Relaxed structures: R-3m PtCoO2(0001) on Pm-3m YPd3(111)

4 cells of PtCoO2(0001) on 1 of YPd3(111), with [2-1-10] along [10-1]; the film is strained by +2.5% and +2.5% in the plane and −0.8% along its normal. The learned potential PET-MAD placed the film on the substrate, for up to three pairs of terminations. DFT then relaxed up to 6 Å on each side of the interface, with the rest of the substrate held and the rest of the film rigid, and the same atoms of each slab alone.

The strained slab of R-3m PtCoO2(0001) alone (8 Co, 16 O and 8 Pt atoms), relaxed in r2SCAN+rVV10:
32
Lattice="5.7742 0 0 -2.8871 5.0006 0 0 0 23.04" pbc="T T F"
Pt 0.002 1.656 6.697
Pt 2.889 1.656 6.697
Pt -1.442 4.157 6.697
Pt 1.445 4.157 6.697
O -0.002 1.658 8.714
O 2.884 1.657 8.713
O -1.446 4.159 8.714
O 1.441 4.159 8.714
Co 1.441 2.492 9.649
Co 4.328 2.491 9.648
Co -0.002 4.992 9.649
Co 2.885 4.992 9.65
O 1.441 0.825 10.591
O 4.328 0.825 10.591
O -0.003 3.324 10.591
O 2.885 3.324 10.591
Pt 1.44 0.825 12.591
Pt 4.327 0.825 12.591
Pt -0.004 3.325 12.591
Pt 2.883 3.325 12.591
O 1.439 0.824 14.562
O 4.326 0.824 14.562
O -0.005 3.324 14.562
O 2.883 3.324 14.562
Co -0.006 1.659 15.53
Co 2.881 1.659 15.53
Co -1.45 4.159 15.53
Co 1.437 4.159 15.53
O 1.437 2.493 16.372
O 4.324 2.493 16.372
O -0.006 4.994 16.372
O 2.881 4.994 16.372
